Relaxed crystal structures

YBiTe3 (R3m), relaxed in rev-vdW-DF2:
{"group": "R3m", "cell": {"a": 4.365, "c": 31.167}, "sites": [["Bi", "3a", 0, 0, 0], ["Y", "3a", 0, 0, 0.2013], ["Te", "3a", 0, 0, 0.3882], ["Te", "3a", 0, 0, 0.5958], ["Te", "3a", 0, 0, 0.8153]]}

Bi2Sn2Te5 (P-3m1), relaxed in rev-vdW-DF2:
{"group": "P-3m1", "cell": {"a": 4.455, "c": 17.604}, "sites": [["Bi", "2c", 0, 0, 0.3273], ["Sn", "2d", "1/3", "2/3", 0.1065], ["Te", "1a", 0, 0, 0], ["Te", "2d", "1/3", "2/3", 0.4244], ["Te", "2d", "1/3", "2/3", 0.7888]]}

Sr2Bi2Te5 (P-3m1), relaxed in rev-vdW-DF2:
{"group": "P-3m1", "cell": {"a": 4.552, "c": 17.987}, "sites": [["Sr", "2d", "1/3", "2/3", 0.11], ["Bi", "2c", 0, 0, 0.3331], ["Te", "1a", 0, 0, 0], ["Te", "2d", "1/3", "2/3", 0.4248], ["Te", "2d", "1/3", "2/3", 0.7791]]}

Ca2Bi2Te5 (P-3m1), relaxed in rev-vdW-DF2:
{"group": "P-3m1", "cell": {"a": 4.45, "c": 17.684}, "sites": [["Ca", "2d", "1/3", "2/3", 0.1038], ["Bi", "2c", 0, 0, 0.3248], ["Te", "1a", 0, 0, 0], ["Te", "2d", "1/3", "2/3", 0.4209], ["Te", "2d", "1/3", "2/3", 0.7921]]}
